Relaxed surfaces of Hf7ZrO16 (P-1)

Miller indices refer to the conventional cell with roughly a = 8.5 Å, b = 8.5 Å, c = 9.6 Å, alpha = 110.8°, beta = 107.8°, gamma = 104.9°. A slab's termination, or an adsorbate's site, needn't be the most stable one. Unless it was free, the lattice is the bulk crystal's, which may come from another functional.

A (11-3) slab (42 Hf, 96 O and 6 Zr atoms), relaxed in RPBE:
144
Lattice="13.6885 0 0 6.5334 13.2631 0 0 0 23.907" pbc="T T F"
O 4.885 5.294 7.481
O 11.723 5.28 7.492
O 8.137 11.909 7.487
O 14.985 11.915 7.489
O 15.54 4.413 7.949
O 3.375 1.067 8.038
O 8.698 4.424 7.965
O 6.646 7.674 8.047
O 13.483 7.682 8.049
O 11.976 11.042 7.956
O 18.811 11.06 7.96
O 10.226 1.039 8.05
Hf 6.642 5.413 8.436
Hf 13.469 5.405 8.424
Zr 9.88 12.033 8.399
Hf 16.73 12.049 8.423
O 6.506 3.28 8.5
O 13.353 3.273 8.508
O 9.775 9.889 8.478
O 16.62 9.915 8.508
O 13.959 0.849 8.572
O 7.112 0.856 8.558
O 10.381 7.475 8.585
O 17.224 7.498 8.555
Hf 1.687 2.466 8.683
Hf 8.519 2.466 8.681
Hf 4.944 9.109 8.679
Hf 11.798 9.092 8.676
Zr 3.496 5.408 8.884
Hf 10.335 5.401 8.923
Hf 6.744 12.039 8.933
Hf 13.595 12.037 8.916
Hf 5.168 1.734 8.963
Hf 12.019 1.732 8.969
Hf 8.435 8.36 8.964
Hf 15.281 8.368 8.966
O 3.682 3.192 9.486
O 10.529 3.192 9.477
O 6.954 9.831 9.477
O 13.801 9.833 9.481
O 8.284 6.364 9.68
O 15.133 6.374 9.679
O 11.569 13.007 9.677
O 18.408 12.998 9.685
O 5.411 5.588 10.009
O 12.255 5.586 10.011
O 8.665 12.226 10.003
O 15.511 12.234 10.009
O 1.465 2.666 10.685
O 8.302 2.661 10.677
O 4.734 9.304 10.678
O 11.581 9.297 10.677
O 5.448 2.006 11.058
O 12.301 1.998 11.058
O 8.709 8.627 11.053
O 15.559 8.636 11.054
O 3.21 5.127 11.307
O 10.058 5.145 11.273
O 6.476 11.768 11.281
O 13.32 11.764 11.289
Hf 3.43 2.937 11.589
Zr 10.276 2.925 11.592
Hf 6.693 9.559 11.588
Hf 13.541 9.562 11.589
O 3.262 0.873 11.816
O 10.106 0.869 11.82
Hf 8.504 6.513 11.837
Hf 15.357 6.515 11.832
O 6.524 7.504 11.816
O 13.371 7.506 11.817
Hf 18.615 13.142 11.838
Hf 11.777 13.154 11.832
O 7.16 4.948 12.09
O 14.007 4.949 12.091
Hf 5.174 5.938 12.075
Hf 12.027 5.94 12.07
O 10.425 11.584 12.087
O 17.269 11.581 12.091
Hf 8.449 12.574 12.069
Hf 15.288 12.563 12.075
Hf 6.989 2.891 12.318
Hf 13.838 2.895 12.319
Zr 10.255 9.528 12.315
Hf 17.101 9.516 12.318
O 0.366 0.686 12.626
O 7.211 0.69 12.618
O 3.633 7.326 12.6
O 10.473 7.308 12.634
O 15.082 10.447 12.849
O 8.23 10.456 12.849
O 4.972 3.817 12.853
O 11.822 3.826 12.854
O 2.108 3.149 13.229
O 8.95 3.157 13.23
O 5.378 9.787 13.222
O 12.229 9.792 13.23
O 5.02 0.22 13.898
O 11.866 0.227 13.904
O 8.276 6.868 13.896
O 15.12 6.865 13.898
O 5.398 6.079 14.228
O 12.247 6.09 14.227
O 8.657 12.718 14.222
O 15.495 12.709 14.23
O 6.73 2.621 14.426
O 13.577 2.622 14.43
O 10.002 9.261 14.43
O 16.849 9.261 14.421
Hf 5.25 4.085 14.941
Hf 12.095 4.093 14.943
Hf 8.512 10.721 14.938
Hf 15.363 10.719 14.944
Hf 6.936 0.416 14.991
Hf 13.787 0.415 14.974
Zr 17.035 7.045 15.023
Hf 10.196 7.052 14.984
Hf 1.898 3.345 15.228
Hf 8.733 3.361 15.231
Hf 5.156 9.988 15.224
Hf 12.011 9.987 15.226
O 10.15 4.978 15.322
O 6.571 11.604 15.335
O 13.419 11.597 15.349
O 3.911 2.539 15.399
O 10.756 2.565 15.429
O 3.307 4.955 15.352
O 7.178 9.181 15.399
O 14.025 9.174 15.407
Hf 3.801 0.404 15.484
Zr 10.651 0.42 15.508
Hf 7.062 7.048 15.483
Hf 13.889 7.04 15.471
O 1.72 1.393 15.947
O 7.048 4.772 15.858
O 13.884 4.78 15.86
O 11.833 8.029 15.942
O 10.305 11.414 15.857
O 17.156 11.386 15.869
O 8.555 1.411 15.951
O 4.991 8.041 15.958
O 5.546 0.538 16.418
O 12.394 0.544 16.42
O 8.808 7.173 16.415
O 15.646 7.16 16.426

A (11-3) slab with H added as an adsorbate (1 H, 42 Hf, 96 O and 6 Zr atoms, net moment 1 μB), relaxed in RPBE with the first 92 atoms held:
145
Lattice="13.6885 0 0 6.5334 13.2631 0 0 0 23.907" pbc="T T F"
O 4.885 5.294 6.231
O 11.723 5.28 6.242
O 8.137 11.909 6.237
O 14.985 11.915 6.239
O 8.698 4.424 6.715
O 15.54 4.413 6.699
O 11.976 11.042 6.706
O 18.811 11.06 6.71
O 10.226 1.039 6.8
O 3.375 1.067 6.788
O 6.646 7.674 6.797
O 13.483 7.682 6.799
Zr 9.88 12.033 7.149
Hf 6.642 5.413 7.186
Hf 13.469 5.405 7.174
O 9.775 9.889 7.228
Hf 16.73 12.049 7.173
O 13.959 0.849 7.322
O 7.112 0.856 7.308
O 6.506 3.28 7.25
O 13.353 3.273 7.258
O 10.381 7.475 7.335
O 17.224 7.498 7.305
O 16.62 9.915 7.258
Hf 1.687 2.466 7.433
Hf 8.519 2.466 7.431
Hf 4.944 9.109 7.429
Hf 11.798 9.092 7.426
Zr 3.496 5.408 7.634
Hf 5.168 1.734 7.713
Hf 12.019 1.732 7.719
Hf 10.335 5.401 7.673
Hf 8.435 8.36 7.714
Hf 15.281 8.368 7.716
Hf 6.744 12.039 7.683
Hf 13.595 12.037 7.666
O 3.682 3.192 8.236
O 10.529 3.192 8.227
O 6.954 9.831 8.227
O 13.801 9.833 8.231
O 8.284 6.364 8.43
O 15.133 6.374 8.429
O 11.569 13.007 8.427
O 18.408 12.998 8.435
O 5.411 5.588 8.759
O 12.255 5.586 8.761
O 8.665 12.226 8.753
O 15.511 12.234 8.759
O 1.465 2.666 9.435
O 8.302 2.661 9.427
O 4.734 9.304 9.428
O 11.581 9.297 9.427
O 5.448 2.006 9.808
O 12.301 1.998 9.808
O 8.709 8.627 9.803
O 15.559 8.636 9.804
O 10.058 5.145 10.023
O 6.476 11.768 10.031
O 13.32 11.764 10.039
O 3.21 5.127 10.057
Hf 3.43 2.937 10.339
Zr 10.276 2.925 10.342
Hf 6.693 9.559 10.338
Hf 13.541 9.562 10.339
O 3.262 0.873 10.566
O 10.106 0.869 10.57
Hf 8.504 6.513 10.587
Hf 15.357 6.515 10.582
O 6.524 7.504 10.566
O 13.371 7.506 10.567
Hf 18.615 13.142 10.588
Hf 11.777 13.154 10.582
O 7.16 4.948 10.84
O 14.007 4.949 10.841
Hf 5.174 5.938 10.825
Hf 12.027 5.94 10.82
O 10.425 11.584 10.837
O 17.269 11.581 10.841
Hf 8.449 12.574 10.819
Hf 15.288 12.563 10.825
Hf 6.989 2.891 11.068
Hf 13.838 2.895 11.069
Zr 10.255 9.528 11.065
Hf 17.101 9.516 11.068
O 0.366 0.686 11.376
O 7.211 0.69 11.368
O 3.633 7.326 11.35
O 10.473 7.308 11.384
O 4.972 3.817 11.603
O 11.822 3.826 11.604
O 15.082 10.447 11.599
O 8.23 10.456 11.599
O 2.115 3.143 11.985
O 8.942 3.154 11.976
O 5.381 9.78 11.959
O 12.233 9.768 11.973
O 8.276 6.884 12.643
O 15.115 6.867 12.649
O 11.853 0.205 12.671
O 5.032 0.259 12.672
O 8.72 12.725 12.946
O 15.486 12.756 12.95
O 5.397 6.073 12.978
O 12.256 6.086 12.975
O 6.717 2.602 13.167
O 13.575 2.633 13.184
O 16.834 9.227 13.168
O 10.026 9.291 13.199
Hf 7.065 0.413 13.624
Hf 13.688 0.413 13.745
Hf 5.246 4.076 13.689
Hf 12.091 4.087 13.696
Hf 10.206 7.061 13.73
Hf 8.517 10.721 13.697
Zr 17.046 7.056 13.762
Hf 15.395 10.75 13.756
Hf 1.897 3.344 13.978
Hf 8.735 3.404 13.973
O 10.147 5.001 14.044
Hf 5.165 9.983 13.955
Hf 12.043 9.983 13.958
O 13.342 11.635 14.001
O 3.308 4.935 14.09
O 6.611 11.614 14.069
Hf 3.681 0.381 14.151
O 3.938 2.502 14.182
O 10.736 2.597 14.23
Hf 13.9 7.031 14.227
Hf 7.067 7.057 14.234
O 7.216 9.182 14.165
O 14.038 9.213 14.211
Zr 10.576 0.407 14.338
O 17.317 11.334 14.495
O 7.047 4.768 14.603
O 13.895 4.784 14.613
O 1.728 1.372 14.661
O 8.515 1.465 14.689
O 5.012 8.028 14.703
O 11.857 8.018 14.683
O 10.281 11.486 14.659
O 12.373 0.559 15.209
O 8.819 7.167 15.164
O 15.66 7.152 15.173
O 5.559 0.523 15.281
H 12.289 13.103 15.94

A (11-3) slab with H added as an adsorbate (1 H, 42 Hf, 96 O and 6 Zr atoms, net moment 1 μB), relaxed in RPBE with the first 92 atoms held:
145
Lattice="13.6885 0 0 6.5334 13.2631 0 0 0 23.907" pbc="T T F"
O 4.885 5.294 6.231
O 11.723 5.28 6.242
O 8.137 11.909 6.237
O 14.985 11.915 6.239
O 8.698 4.424 6.715
O 15.54 4.413 6.699
O 11.976 11.042 6.706
O 18.811 11.06 6.71
O 10.226 1.039 6.8
O 3.375 1.067 6.788
O 6.646 7.674 6.797
O 13.483 7.682 6.799
Zr 9.88 12.033 7.149
Hf 6.642 5.413 7.186
Hf 13.469 5.405 7.174
O 9.775 9.889 7.228
Hf 16.73 12.049 7.173
O 13.959 0.849 7.322
O 7.112 0.856 7.308
O 6.506 3.28 7.25
O 13.353 3.273 7.258
O 10.381 7.475 7.335
O 17.224 7.498 7.305
O 16.62 9.915 7.258
Hf 1.687 2.466 7.433
Hf 8.519 2.466 7.431
Hf 4.944 9.109 7.429
Hf 11.798 9.092 7.426
Zr 3.496 5.408 7.634
Hf 5.168 1.734 7.713
Hf 12.019 1.732 7.719
Hf 10.335 5.401 7.673
Hf 8.435 8.36 7.714
Hf 15.281 8.368 7.716
Hf 6.744 12.039 7.683
Hf 13.595 12.037 7.666
O 3.682 3.192 8.236
O 10.529 3.192 8.227
O 6.954 9.831 8.227
O 13.801 9.833 8.231
O 8.284 6.364 8.43
O 15.133 6.374 8.429
O 11.569 13.007 8.427
O 18.408 12.998 8.435
O 5.411 5.588 8.759
O 12.255 5.586 8.761
O 8.665 12.226 8.753
O 15.511 12.234 8.759
O 1.465 2.666 9.435
O 8.302 2.661 9.427
O 4.734 9.304 9.428
O 11.581 9.297 9.427
O 5.448 2.006 9.808
O 12.301 1.998 9.808
O 8.709 8.627 9.803
O 15.559 8.636 9.804
O 10.058 5.145 10.023
O 6.476 11.768 10.031
O 13.32 11.764 10.039
O 3.21 5.127 10.057
Hf 3.43 2.937 10.339
Zr 10.276 2.925 10.342
Hf 6.693 9.559 10.338
Hf 13.541 9.562 10.339
O 3.262 0.873 10.566
O 10.106 0.869 10.57
Hf 8.504 6.513 10.587
Hf 15.357 6.515 10.582
O 6.524 7.504 10.566
O 13.371 7.506 10.567
Hf 18.615 13.142 10.588
Hf 11.777 13.154 10.582
O 7.16 4.948 10.84
O 14.007 4.949 10.841
Hf 5.174 5.938 10.825
Hf 12.027 5.94 10.82
O 10.425 11.584 10.837
O 17.269 11.581 10.841
Hf 8.449 12.574 10.819
Hf 15.288 12.563 10.825
Hf 6.989 2.891 11.068
Hf 13.838 2.895 11.069
Zr 10.255 9.528 11.065
Hf 17.101 9.516 11.068
O 0.366 0.686 11.376
O 7.211 0.69 11.368
O 3.633 7.326 11.35
O 10.473 7.308 11.384
O 4.972 3.817 11.603
O 11.822 3.826 11.604
O 15.082 10.447 11.599
O 8.23 10.456 11.599
O 12.233 9.766 11.934
O 2.108 3.145 11.983
O 8.942 3.155 11.983
O 5.374 9.774 11.968
O 11.852 0.278 12.644
O 4.992 0.213 12.662
O 15.132 6.83 12.657
O 8.279 6.905 12.652
O 12.264 6.045 12.956
O 5.416 6.086 12.977
O 8.691 12.721 12.958
O 15.547 12.718 12.972
O 6.715 2.62 13.181
O 13.559 2.638 13.17
O 16.865 9.253 13.17
O 10.06 9.407 13.302
Hf 13.763 0.436 13.711
Hf 5.258 4.095 13.687
Hf 12.075 4.086 13.681
Hf 8.424 10.73 13.712
Hf 15.412 10.73 13.695
Hf 6.885 0.371 13.752
Hf 10.189 7.04 13.753
Zr 17.052 7.039 13.77
Hf 8.703 3.345 13.981
Hf 1.874 3.386 13.972
Hf 12.238 9.783 13.982
Hf 5.126 9.984 13.968
O 6.51 11.618 13.986
O 3.316 4.958 14.056
O 10.133 4.987 14.061
O 13.477 11.56 14.051
Zr 10.63 0.439 14.244
Hf 3.721 0.512 14.239
O 3.905 2.579 14.212
O 10.727 2.572 14.185
Hf 7.052 7.049 14.237
O 14.171 9.115 14.235
O 7.153 9.192 14.164
Hf 13.931 6.942 14.253
O 7.048 4.782 14.609
O 13.892 4.761 14.626
O 17.187 11.381 14.621
O 1.69 1.447 14.667
O 8.521 1.399 14.694
O 11.923 7.875 14.705
O 4.998 8.029 14.716
O 5.488 0.475 15.166
O 12.388 0.555 15.156
O 15.693 7.081 15.197
O 8.805 7.18 15.169
O 9.589 11.825 15.173
H 10.323 11.332 15.625

A (11-3) slab (56 Hf, 128 O and 8 Zr atoms), relaxed in r2SCAN+rVV10:
192
Lattice="13.4238 0 0 6.4519 13.0417 0 0 0 26.9121" pbc="T T F"
O 4.778 5.283 7.489
O 11.476 5.272 7.502
O 7.977 11.784 7.495
O 14.701 11.792 7.499
O 8.513 4.419 7.944
O 15.214 4.407 7.928
O 11.751 10.927 7.936
O 18.45 10.942 7.942
O 3.273 1.098 8.039
O 9.985 1.073 8.057
O 6.501 7.597 8.057
O 13.208 7.6 8.054
O 6.359 3.258 8.412
O 13.069 3.254 8.423
Hf 6.536 5.367 8.397
Hf 13.229 5.363 8.39
O 9.588 9.757 8.391
O 16.3 9.783 8.422
Zr 9.739 11.884 8.361
Hf 16.454 11.89 8.388
O 6.983 0.888 8.657
O 13.695 0.884 8.665
Hf 1.644 2.472 8.662
Hf 8.353 2.472 8.66
O 10.213 7.401 8.683
O 16.923 7.422 8.659
Hf 4.871 9.001 8.661
Hf 11.588 8.987 8.655
Hf 5.053 1.771 8.948
Hf 10.12 5.348 8.93
Zr 3.412 5.352 8.899
Hf 6.623 11.873 8.936
Hf 13.343 11.872 8.923
Hf 11.767 1.768 8.952
Hf 8.28 8.286 8.95
Hf 14.992 8.295 8.952
O 10.31 3.207 9.439
O 6.829 9.733 9.446
O 13.544 9.733 9.447
O 3.595 3.201 9.451
O 8.115 6.299 9.65
O 14.824 6.308 9.646
O 11.349 12.831 9.645
O 18.057 12.822 9.651
O 5.349 5.462 9.99
O 12.051 5.461 9.992
O 8.551 11.993 9.985
O 15.27 11.993 9.988
O 1.397 2.764 10.621
O 8.099 2.758 10.614
O 4.628 9.286 10.619
O 11.345 9.284 10.612
O 5.342 2.045 11.001
O 12.063 2.035 11.002
O 8.559 8.555 10.999
O 15.282 8.563 11.001
O 3.15 5.135 11.238
O 9.864 5.149 11.22
O 6.37 11.656 11.227
O 13.083 11.658 11.227
Hf 3.351 2.971 11.555
Zr 10.067 2.963 11.56
Hf 6.576 9.485 11.554
Hf 13.29 9.487 11.554
O 3.174 0.926 11.685
O 9.885 0.912 11.687
O 6.398 7.442 11.691
O 13.112 7.445 11.687
Hf 8.347 6.507 11.771
Hf 15.062 6.507 11.763
Hf 11.575 13.037 11.764
Hf 18.286 13.024 11.766
Hf 5.1 5.877 11.968
Hf 11.814 5.883 11.969
Hf 8.324 12.408 11.966
Hf 15.031 12.395 11.967
O 7.045 4.972 12.101
O 13.759 4.975 12.096
O 10.267 11.508 12.097
O 16.979 11.494 12.099
Hf 6.838 2.956 12.247
Hf 13.558 2.958 12.249
Zr 10.067 9.484 12.245
Hf 16.78 9.477 12.247
O 7.083 0.775 12.533
O 13.797 0.773 12.534
O 10.308 7.284 12.542
O 17.023 7.296 12.524
O 4.874 3.852 12.756
O 11.595 3.864 12.76
O 8.09 10.383 12.756
O 14.808 10.373 12.751
O 2.048 3.084 13.118
O 8.754 3.084 13.119
O 5.275 9.606 13.114
O 11.994 9.613 13.119
O 4.926 0.403 13.794
O 11.644 0.403 13.793
O 8.151 6.922 13.798
O 14.856 6.916 13.793
O 5.336 6.145 14.156
O 12.041 6.155 14.161
O 8.552 12.676 14.156
O 15.255 12.665 14.152
O 6.601 2.713 14.378
O 13.315 2.712 14.379
O 9.827 9.233 14.388
O 16.542 9.244 14.37
Hf 6.84 0.529 14.663
Hf 13.56 0.531 14.665
Zr 16.783 7.044 14.667
Hf 10.07 7.052 14.665
O 3.159 5.02 14.815
O 9.871 5.035 14.813
O 6.381 11.556 14.812
O 13.091 11.553 14.816
Hf 5.102 4.121 14.946
Hf 11.819 4.133 14.945
Hf 15.036 10.645 14.943
Hf 8.327 10.651 14.944
Hf 1.851 3.492 15.148
Hf 8.564 3.504 15.146
Hf 5.079 10.021 15.141
Hf 11.788 10.022 15.149
O 3.801 2.561 15.227
O 10.513 2.575 15.225
O 7.028 9.087 15.221
O 13.738 9.083 15.225
Hf 3.623 0.516 15.357
Zr 10.331 0.524 15.352
Hf 6.85 7.044 15.358
Hf 13.559 7.041 15.358
O 7.056 4.872 15.686
O 13.767 4.87 15.685
O 10.277 11.394 15.674
O 16.986 11.38 15.692
O 1.633 1.441 15.911
O 8.335 1.452 15.91
O 4.867 7.973 15.913
O 11.568 7.966 15.911
O 5.577 0.722 16.291
O 12.299 0.729 16.298
O 8.798 7.242 16.293
O 15.505 7.244 16.3
O 4.875 4.535 16.927
O 11.58 4.536 16.924
O 8.077 11.066 16.922
O 14.799 11.068 16.92
O 2.077 3.697 17.267
O 8.793 3.707 17.261
O 5.311 10.229 17.262
O 12.026 10.22 17.266
O 3.379 0.286 17.461
O 10.088 0.28 17.473
O 6.597 6.796 17.467
O 13.306 6.796 17.465
Hf 1.921 1.716 17.964
Hf 8.631 1.719 17.96
Hf 6.803 4.656 17.976
Hf 13.507 4.657 17.989
Hf 5.146 8.242 17.962
Hf 11.858 8.234 17.96
Zr 10.015 11.177 18.013
Hf 16.73 11.18 17.982
Hf 5.331 1.015 18.25
O 6.703 2.603 18.247
O 16.637 9.128 18.229
Hf 12.045 1.015 18.253
O 13.415 2.599 18.255
Hf 8.555 7.527 18.251
Hf 15.262 7.541 18.257
O 9.926 9.107 18.253
O 0.615 0.229 18.5
O 7.329 0.233 18.489
Hf 10.396 4.639 18.524
O 10.55 6.745 18.49
O 3.838 6.772 18.521
Hf 6.89 11.162 18.516
Hf 13.621 11.165 18.522
Zr 3.687 4.645 18.551
O 3.702 2.389 18.873
O 10.413 2.414 18.855
O 6.926 8.932 18.855
O 13.642 8.928 18.858
O 8.4 5.586 18.97
O 15.098 5.601 18.976
O 11.636 12.121 18.984
O 18.337 12.109 18.968
O 5.449 4.744 19.417
O 12.148 4.736 19.413
O 8.648 11.246 19.423
O 15.373 11.256 19.41

A (-311) slab (56 Hf, 128 O and 8 Zr atoms), relaxed in r2SCAN+rVV10:
192
Lattice="14.5503 0 0 -6.2178 13.4107 0 0 0 25.8811" pbc="T T F"
O 0.577 0.946 7.6
O 7.861 0.951 7.624
O -2.535 7.656 7.618
O 4.74 7.657 7.616
O 4.957 1.635 7.882
O 12.202 1.633 7.871
O -0.263 5.789 7.942
O 7.032 5.797 7.943
O 9.116 8.343 7.881
O 1.832 8.355 7.876
O -3.355 12.515 7.955
O 3.923 12.499 7.95
O 3.271 4.951 8.129
O 10.503 4.972 8.14
O 0.133 11.676 8.145
O 7.404 11.672 8.138
Hf -2.221 5.957 8.565
Hf 5.083 5.959 8.555
Zr 1.494 6.365 8.6
Hf 8.778 6.37 8.622
Hf -5.306 12.659 8.56
Hf 1.975 12.661 8.56
Hf -1.6 13.078 8.631
Hf 5.67 13.08 8.627
Zr -0.433 2.186 8.776
Hf 6.834 2.173 8.809
Hf -3.554 8.882 8.803
Hf 3.718 8.88 8.805
Hf 3.543 2.932 8.896
Hf 10.795 2.926 8.897
Hf 0.413 9.641 8.896
Hf 7.683 9.641 8.884
O 5.444 3.809 9.228
O 12.686 3.82 9.22
O 2.32 10.518 9.225
O 9.593 10.523 9.204
O 1.488 2.932 9.267
O 8.743 2.928 9.275
O -1.642 9.641 9.264
O 5.629 9.637 9.267
O 6.543 0.398 9.735
O 13.824 0.397 9.721
O 3.437 7.11 9.731
O 10.711 7.106 9.733
O 3.604 1.078 9.872
O 10.867 1.075 9.868
O 0.468 7.785 9.863
O 7.746 7.78 9.851
O 1.229 5.401 10.4
O 8.52 5.399 10.396
O -1.876 12.107 10.403
O 5.403 12.11 10.404
O -1.676 6.061 10.593
O 5.588 6.058 10.592
O -4.782 12.78 10.589
O 2.495 12.767 10.592
O 3.454 3.618 10.832
O 10.723 3.608 10.835
O 0.339 10.321 10.833
O 7.605 10.312 10.821
O 6.849 2.64 11.018
O -0.423 2.651 11.01
O -3.527 9.346 11.004
O 3.735 9.351 11.013
Hf 1.437 3.621 11.333
Hf 8.707 3.621 11.333
Hf -1.676 10.327 11.332
Hf 5.59 10.326 11.331
Hf 5.35 4.111 11.45
Hf 12.623 4.109 11.447
Hf 2.239 10.814 11.447
Zr 9.51 10.813 11.446
Hf 3.3 0.094 11.617
Hf 10.578 0.09 11.616
Hf 0.193 6.796 11.61
Zr 7.468 6.805 11.614
Hf -0.1 0.563 11.714
Hf 7.175 0.557 11.717
Hf -3.201 7.26 11.722
Hf 4.062 7.258 11.72
O 1.792 1.543 12.043
O 9.065 1.537 12.036
O -1.316 8.243 12.044
O 5.942 8.254 12.047
O 5.182 0.545 12.217
O 12.46 0.559 12.208
O 2.071 7.251 12.215
O 9.357 7.262 12.214
O -0.118 4.83 12.474
O 7.158 4.822 12.474
O -3.217 11.541 12.475
O 4.049 11.534 12.474
O 4.292 5.508 12.692
O 11.566 5.508 12.688
O 1.188 12.212 12.683
O 8.447 12.222 12.691
O 4.902 3.122 13.193
O 12.177 3.122 13.189
O 1.803 9.818 13.19
O 9.063 9.828 13.198
O 2.036 3.799 13.407
O 9.31 3.807 13.407
O -1.083 10.499 13.406
O 6.202 10.506 13.407
O -0.153 1.378 13.666
O 7.111 1.367 13.667
O -3.264 8.084 13.664
O 4.009 8.07 13.673
O 3.234 0.386 13.837
O 10.526 0.376 13.835
O 0.126 7.086 13.838
O 7.403 7.093 13.845
Hf 5.118 1.37 14.16
Hf 12.407 1.372 14.161
Hf 2.018 8.066 14.167
Hf 9.293 8.073 14.164
Hf 1.725 1.833 14.271
Zr 9 1.824 14.268
Hf -1.383 8.535 14.264
Hf 5.89 8.539 14.265
Hf 3.845 4.521 14.434
Hf 11.118 4.518 14.431
Zr 0.74 11.227 14.435
Hf 8.012 11.226 14.434
Hf 0.481 5.008 14.548
Hf 7.761 5.008 14.548
Hf -2.624 11.713 14.549
Hf 4.66 11.713 14.55
O 2.341 5.978 14.871
O 9.62 5.989 14.863
O -0.772 12.694 14.877
O 6.516 12.689 14.868
O -1.536 5.011 15.049
O 5.745 5.021 15.046
O -4.639 11.719 15.048
O 2.645 11.728 15.06
O 3.594 2.568 15.288
O 10.881 2.571 15.289
O 0.482 9.26 15.292
O 7.755 9.273 15.289
O 0.689 3.228 15.481
O 7.949 3.23 15.485
O -2.424 9.933 15.478
O 4.847 9.93 15.477
O 1.449 0.844 16.018
O 8.723 0.849 16.03
O -1.686 7.551 16.009
O 5.601 7.555 16.013
O 5.758 1.524 16.149
O 9.925 8.231 16.146
O 13.031 1.519 16.151
O 2.644 8.233 16.16
O 0.43 5.697 16.614
O 7.725 5.701 16.606
O -2.658 12.399 16.617
O 4.622 12.403 16.614
O 3.782 4.809 16.661
O 11.024 4.82 16.653
O 0.658 11.517 16.677
O 7.931 11.522 16.656
Hf -1.625 5.697 16.985
Hf 5.673 5.704 16.984
Hf -4.713 12.399 16.985
Hf 2.567 12.399 16.997
Zr 2.351 6.443 17.105
Hf 9.634 6.456 17.072
Hf -0.746 13.158 17.078
Hf 6.532 13.16 17.076
Zr 0.424 2.264 17.281
Hf 7.69 2.259 17.259
Hf 4.139 2.672 17.316
Hf 11.386 2.67 17.326
Hf -2.7 8.962 17.25
Hf 4.58 8.96 17.254
Hf 1.006 9.381 17.321
Hf 8.275 9.379 17.322
O 5.965 3.657 17.741
O -4.433 10.364 17.737
O 2.847 10.368 17.743
O -1.354 3.678 17.752
O 2.181 2.84 17.939
O 9.437 2.832 17.938
O -0.945 9.525 17.927
O 6.327 9.541 17.931
O 0.086 0.275 18.005
O 7.353 0.286 18
O -3.039 6.994 17.999
O 4.267 6.997 18.01
O 4.453 0.974 18.263
O 11.728 0.972 18.266
O 1.34 7.684 18.282
O 8.607 7.678 18.257
